Relaxed surfaces of AlMg3Zn8Te12 (P1)

Miller indices refer to the conventional cell with roughly a = 11.5 Å, b = 11.5 Å, c = 14.4 Å, alpha = 120.5°, beta = 120.6°, gamma = 69.3°. A slab's termination, or an adsorbate's site, needn't be the most stable one. Unless it was free, the lattice is the bulk crystal's, which may come from another functional.

A (1-10) slab (4 Al, 12 Mg, 48 Te and 32 Zn atoms), relaxed in r2SCAN with the first 32 atoms held:
96
Lattice="14.5871 0 0 -2.724 15.0062 0 0 0 25.534" pbc="T T F"
Te 4.014 3.237 11.623
Zn 6.596 3.755 11.634
Mg 2.68 5.704 11.563
Mg 9.118 9.299 11.554
Te 2.536 10.691 11.645
Te 7.843 1.351 11.668
Mg 10.618 1.867 11.66
Te 10.654 6.944 11.67
Zn -1.344 7.412 11.657
Mg 1.256 13.139 11.729
Te 9.241 14.457 11.683
Zn 11.841 14.975 11.705
Te -0.045 5.137 11.758
Te 6.34 8.963 11.764
Zn 5.115 11.277 11.753
Te -1.468 12.65 11.78
Te 0.612 1.463 13.815
Zn 3.24 1.938 13.797
Te 7.308 5.209 13.754
Zn 9.952 5.583 13.796
Te 5.922 12.72 13.805
Zn 13.832 3.755 13.893
Te 3.27 7.073 13.94
Zn 5.901 7.508 13.908
Te -0.724 8.878 13.862
Zn 1.961 9.363 13.86
Te 9.839 10.795 13.862
Zn 12.439 11.208 13.913
Zn 8.567 13.172 13.94
Zn 4.532 14.953 13.939
Te 11.224 3.282 13.979
Te 1.905 14.63 13.967
Te 0.066 5.138 7.02
Te 6.378 8.957 7.034
Te -1.404 12.698 7.027
Te 3.89 3.22 7.156
Te 10.656 6.951 7.164
Te 2.424 10.708 7.178
Te 9.156 14.449 7.165
Te 7.872 1.273 7.285
Zn 4.902 10.836 7.838
Zn 1.037 12.753 7.81
Zn 10.435 1.438 7.883
Zn 6.335 3.348 7.935
Zn 2.494 5.346 7.873
Zn 13.129 7.051 7.856
Zn 11.664 14.606 7.872
Zn 9.139 8.551 8.572
Mg -0.601 3.789 9.339
Al 6.947 7.89 9.348
Zn 3.345 1.973 9.385
Te 11.243 3.325 9.411
Zn 9.983 5.693 9.359
Te 3.52 7.124 9.384
Zn 2.014 9.275 9.382
Te 9.877 10.936 9.425
Mg -2 11.292 9.364
Zn 8.573 13.208 9.419
Te 1.934 14.607 9.435
Te 7.331 5.166 9.49
Te 5.866 12.665 9.528
Al 4.558 14.968 9.47
Te 0.745 1.341 9.56
Te -0.621 8.84 9.554
Te 3.837 3.406 15.931
Te 10.556 7.11 15.91
Te 2.389 10.982 15.876
Te 7.989 1.364 16.037
Te -0.051 5.185 16.047
Al 13.173 7.485 16.02
Te 6.618 8.87 16.035
Te 9.406 14.609 15.955
Mg 6.586 3.801 16.111
Zn 9.223 9.503 16.087
Mg 5.101 11.273 16.128
Te -1.452 12.481 16.119
Al 1.063 0.185 16.186
Zn 10.634 1.743 16.158
Zn 2.663 5.755 16.152
Zn 0.713 14.378 16.311
Mg 1.771 9.029 17.585
Zn 13.55 3.365 17.671
Zn 5.705 7.093 17.699
Zn 12.114 10.698 17.657
Mg 8.356 12.789 17.68
Zn 4.372 14.592 17.743
Mg 9.702 5.258 17.772
Mg 3.078 1.591 17.859
Te -0.924 8.651 18.288
Te 11.139 3.06 18.422
Te 3.235 6.882 18.44
Te 0.38 1.38 18.477
Te 7.105 5.101 18.513
Te 9.706 10.499 18.461
Te 5.772 12.576 18.493
Te 1.981 14.523 18.636

A (1-10) slab (4 Al, 12 Mg, 48 Te and 32 Zn atoms), relaxed in r2SCAN with the first 32 atoms held:
96
Lattice="14.5871 0 0 -2.724 15.0062 0 0 0 25.5436" pbc="T T F"
Te 0.012 5.225 11.616
Te 6.564 8.975 11.626
Zn 9.193 9.449 11.608
Te -1.327 12.72 11.564
Zn 1.318 13.094 11.607
Zn 14.577 0.013 11.719
Te 7.953 1.383 11.673
Zn 10.637 1.867 11.67
Te 3.929 3.3 11.673
Zn 6.529 3.713 11.724
Zn 13.208 7.458 11.75
Zn 5.197 11.266 11.704
Zn 2.657 5.677 11.751
Te 10.581 7.135 11.778
Te 2.589 10.793 11.79
Te 9.222 14.584 11.751
Zn 3.35 1.924 13.836
Te 11.21 3.315 13.784
Te 3.479 7.096 13.754
Te 9.79 10.894 13.754
Mg 12.534 11.274 13.838
Te 1.952 14.57 13.786
Al 4.563 14.999 13.847
Te 0.765 1.275 13.919
Mg -0.635 3.698 13.852
Te 7.275 5.06 13.858
Zn 9.889 5.634 13.883
Al 7.667 7.83 13.916
Te -0.666 8.839 13.903
Zn 1.983 9.198 13.875
Te 5.864 12.68 13.917
Zn 8.543 13.204 13.882
Al 0.148 0.392 6.704
Te 3.727 3.211 6.972
Te 2.532 10.702 6.978
Te 9.234 14.509 6.951
Te 10.669 6.996 7.126
Te 6.712 8.649 7.143
Te -1.411 12.682 7.088
Te 7.931 1.21 7.186
Te -0.11 5.088 7.266
Mg 5.146 10.845 7.746
Zn 1.061 12.69 7.744
Zn 10.454 1.368 7.763
Mg 6.338 3.352 7.76
Zn 2.453 5.227 7.889
Zn 9.146 9.013 7.882
Al 13.081 7.113 8.007
Mg 3.174 1.851 9.35
Zn -2.01 11.511 9.283
Mg 8.661 13.275 9.31
Zn 5.974 7.544 9.432
Mg 2.012 9.444 9.373
Zn 4.575 14.974 9.401
Te 0.475 1.328 9.488
Te 11.273 3.199 9.479
Zn 13.914 3.677 9.546
Mg 9.944 5.627 9.512
Te 3.354 7.004 9.513
Te 10.008 10.821 9.477
Te 1.969 14.479 9.453
Te 7.21 5.181 9.604
Te -0.774 8.993 9.586
Te 5.916 12.702 9.604
Te 7.859 1.391 16.011
Te 3.986 3.262 16.017
Te 2.576 10.739 16.023
Mg 10.634 1.928 16.144
Zn 6.58 3.803 16.083
Te -0.043 5.173 16.13
Mg 2.683 5.767 16.052
Te 10.665 6.97 16.061
Mg 9.183 9.361 16.071
Te -1.436 12.707 16.141
Te 9.264 14.509 16.065
Zn 0.025 0.033 16.184
Zn -1.316 7.497 16.156
Te 6.407 9.037 16.153
Zn 5.137 11.338 16.25
Mg 1.288 13.183 16.229
Zn 3.108 1.502 17.707
Zn 9.745 5.203 17.701
Zn 5.68 7.112 17.696
Zn 1.77 8.953 17.73
Zn 12.329 10.831 17.737
Zn 8.391 12.687 17.706
Zn 13.684 3.358 17.754
Zn 4.346 14.602 17.753
Te 7.209 5.065 18.294
Te 0.605 1.334 18.399
Te -0.75 8.813 18.371
Te 5.87 12.631 18.417
Te 11.206 3.226 18.525
Te 3.235 6.972 18.516
Te 9.857 10.706 18.463
Te 1.898 14.569 18.554

A (001) slab (2 Al, 6 Mg, 24 Te and 16 Zn atoms), relaxed in r2SCAN with the first 18 atoms held:
48
Lattice="11.6012 0 0 4.1377 10.8721 0 0 0 24.7481" pbc="T T F"
Te 6.825 3.362 10.308
Te 13.546 10.842 10.267
Te 4.433 6.98 10.408
Mg 9.311 7.794 11.387
Zn 11.813 4.12 11.509
Zn 2.708 0.431 11.573
Te 11.854 6.743 11.812
Te 9.356 10.543 11.83
Te 2.723 3.163 11.859
Zn 10.074 0.276 12.744
Mg 7.686 3.981 12.863
Zn 5.199 7.603 12.856
Te 5.092 10.22 13.232
Te 10.228 2.916 13.261
Te 7.628 6.71 13.3
Zn 12.605 7.379 14.242
Zn 6.028 0.062 14.305
Al 3.518 3.793 14.317
Te 12.784 7.473 7.265
Te 6.284 0.231 7.408
Te 3.607 3.983 7.494
Zn 10.536 8.577 7.744
Al 10.689 0.735 7.803
Mg 3.828 1.292 7.891
Zn 12.854 4.986 7.88
Te 8.506 7.183 8.676
Te 11.05 3.507 8.986
Te 5.883 10.856 9.065
Zn 8.755 4.636 9.201
Zn 6.245 8.331 9.225
Mg 13.47 8.064 9.929
Zn 6.881 0.669 9.966
Zn 4.342 4.335 9.999
Te 12.634 10.021 14.463
Te 3.536 6.448 14.57
Te 5.957 2.777 14.678
Zn 11.112 3.765 15.726
Mg 2.063 0.003 15.83
Zn 8.718 7.337 15.798
Te 1.984 2.815 16.137
Te 11.131 6.348 16.106
Te 8.759 9.924 16.205
Zn 7.403 3.842 16.64
Zn 4.946 7.358 16.641
Mg 9.826 0.113 16.68
Te 9.485 2.665 17.54
Te 7.024 6.19 17.548
Te 4.491 9.645 17.684

A (100) slab (4 Al, 12 Mg, 48 Te and 32 Zn atoms), relaxed in r2SCAN with the first 54 atoms held:
96
Lattice="11.6012 0 0 -4.1693 12.5518 0 0 0 34.0017" pbc="T T F"
Te -0.679 6.561 11.714
Mg 5.191 10.124 11.652
Mg 1.004 8.75 11.915
Te 6.815 5.207 12.022
Zn 8.494 7.333 12.344
Te 2.684 3.923 12.39
Zn 4.298 5.977 12.71
Te 10.087 2.482 12.81
Zn 0.202 4.503 13.17
Te 6.003 1.011 13.289
Zn 7.623 3.074 13.522
Te -2.325 11.959 13.654
Mg 3.357 1.739 14.033
Te 5.239 11.024 14.233
Al 0.508 1.74 14.596
Te 1.049 9.476 14.603
Zn 2.765 11.533 14.8
Te 8.386 8.065 14.885
Zn -1.461 10.023 15.191
Te 4.339 6.74 15.273
Zn 5.905 8.892 15.531
Te 0.328 5.234 15.743
Zn 1.859 7.38 15.977
Te 7.689 3.824 16.077
Mg 9.364 5.999 16.438
Te 3.477 2.45 16.742
Mg 5.168 4.638 16.93
Te 10.985 1.124 17.072
Te 2.656 12.381 17.343
Zn 1.02 3.211 17.399
Zn 8.496 1.861 17.669
Te -1.447 10.885 17.799
Zn 4.407 0.449 18.172
Te 6.059 9.505 18.15
Zn 7.644 11.597 18.527
Te 1.775 8.112 18.61
Mg 3.517 10.306 18.957
Te 9.309 6.841 19.146
Al -0.651 8.902 19.383
Te 5.18 5.474 19.592
Zn 6.793 7.592 19.807
Te 1.017 4.111 19.889
Te 8.497 2.775 20.176
Zn 2.673 6.132 20.224
Te 4.433 1.224 20.683
Zn -1.416 4.78 20.667
Zn 6.036 3.332 20.994
Te -3.916 12.398 21.043
Mg 1.897 2.04 21.564
Te 3.459 11.028 21.625
Mg 9.311 0.666 21.827
Te -0.649 9.675 21.934
Te 6.822 8.391 22.302
Zn 1.03 11.8 22.256
Te 2.646 8.976 7.001
Te -1.487 7.855 7.295
Te 6.056 6.339 7.888
Te 1.95 4.966 8.136
Zn 0.359 9.34 8.229
Zn 3.612 10.748 8.38
Te 9.212 3.65 8.602
Zn 7.943 7.943 8.641
Zn 3.544 6.935 8.65
Mg -0.57 5.754 8.952
Te 5.177 2.359 9.081
Te 1.095 0.995 9.449
Al 6.828 4.358 9.449
Zn 2.697 3.101 9.793
Te 4.368 12.325 10.122
Zn 10.396 1.937 10.161
Te 0.2 10.898 10.323
Zn 5.999 0.49 10.676
Te 7.748 9.371 10.807
Zn -2.326 11.582 10.959
Te 3.547 7.943 11.154
Zn -3.143 10.409 22.529
Te 2.751 6.824 22.791
Zn 4.291 8.909 23.012
Te -1.41 5.553 23.169
Te 5.685 4.13 23.516
Zn 0.365 7.567 23.479
Mg 7.545 6.129 23.905
Zn -0.541 3.323 24.131
Te 1.978 3.002 24.23
Zn 6.754 2.045 24.379
Te 9.287 1.451 24.609
Zn 2.543 0.622 24.822
Te 5.103 0.037 24.856
Te -3.15 11.132 25.178
Zn 5.879 11.572 25.166
Mg 1.775 10.071 25.561
Te 4.433 9.537 25.694
Te 0.234 7.973 26.118
Mg -2.391 8.597 26.074
Al 4.673 6.578 26.165
Te 7.447 6.659 26.621

A (010) slab (4 Al, 12 Mg, 48 Te and 32 Zn atoms), relaxed in r2SCAN with the first 54 atoms held:
96
Lattice="11.6328 0 0 4.1688 12.5328 0 0 0 33.9577" pbc="T T F"
Zn 3.096 1.822 11.622
Te 9.054 5.33 11.713
Zn 10.623 3.186 12.113
Te 4.858 6.775 12.083
Mg 6.47 4.544 12.386
Te 12.203 8.141 12.506
Mg 2.328 5.957 12.84
Te 8.14 9.462 13.094
Zn 9.709 7.338 13.286
Te 3.929 10.802 13.29
Zn 5.623 8.769 13.687
Te 11.487 12.171 13.717
Zn 13.137 10.148 14.067
Te 3.189 1.139 14.194
Zn 9.02 11.602 14.494
Te 10.824 2.349 14.554
Te 6.392 3.81 15.072
Al 5.886 11.511 15.161
Mg 8.263 1.753 15.299
Te 2.237 5.198 15.518
Zn 3.926 3.168 15.765
Te 9.745 6.53 15.816
Zn 11.348 4.401 16.032
Te 5.619 7.875 16.198
Zn 7.253 5.835 16.496
Te 13.238 9.38 16.619
Zn 3.176 7.237 16.898
Te 9.043 10.92 17.06
Mg 10.644 8.68 17.374
Te 4.662 12.326 17.601
Mg 6.419 10.14 17.665
Te 8.1 0.97 17.989
Zn 13.915 11.421 18.252
Te 3.925 2.392 18.36
Zn 5.654 0.304 18.68
Te 11.362 3.767 18.651
Zn 1.366 1.74 19.119
Te 7.267 5.122 19.121
Zn 8.955 3.002 19.439
Te 3.219 6.524 19.509
Al 4.796 4.425 19.838
Te 10.502 7.915 20.045
Mg 12.24 5.779 20.329
Te 6.446 9.316 20.386
Zn 8.013 7.224 20.697
Te 13.879 10.497 20.738
Zn 4.035 8.554 21.103
Te 9.739 11.974 21.164
Zn 11.391 9.932 21.522
Te 1.548 0.908 21.613
Te 8.985 2.353 21.983
Zn 7.285 11.297 22.013
Mg 10.596 0.122 22.286
Te 4.697 3.719 22.406
Te 12.169 2.996 6.931
Te 7.825 4.439 7.432
Te 3.838 5.592 7.929
Mg 9.735 2.746 8.109
Te 11.335 6.996 8.387
Zn 13.009 4.986 8.507
Zn 5.662 4.009 8.723
Te 7.168 8.256 8.652
Zn 8.826 6.295 9.1
Te 14.714 9.583 9.113
Mg 0.944 1.781 9.239
Te 10.761 10.985 9.438
Zn 4.782 7.535 9.458
Al 12.293 8.9 9.892
Te 6.465 12.229 10.234
Mg 8.287 10.048 10.316
Te 9.823 1.185 10.489
Zn 3.945 11.436 10.706
Te 5.578 2.403 10.827
Zn 7.261 0.305 11.104
Te 1.437 3.868 11.207
Mg 6.438 1.549 22.687
Te 12.233 5.019 23.004
Zn 2.249 2.919 23.2
Te 8.106 6.477 23.273
Zn 9.67 4.389 23.564
Te 3.991 7.675 23.645
Zn 13.069 7.369 23.76
Zn 5.745 5.599 23.963
Te 11.244 9.116 24.113
Mg 4.881 10.075 24.547
Te 7.535 10.438 24.54
Zn 12.147 11.346 24.897
Te 14.666 12.007 25.104
Zn 3.668 0.302 25.294
Te 6.34 0.772 25.444
Zn 11.468 1.832 25.701
Te 2.336 2.398 25.824
Zn 7.332 3.106 26.099
Te 9.814 3.736 26.183
Al 8.185 6.698 26.284
Te 5.764 5.063 26.518
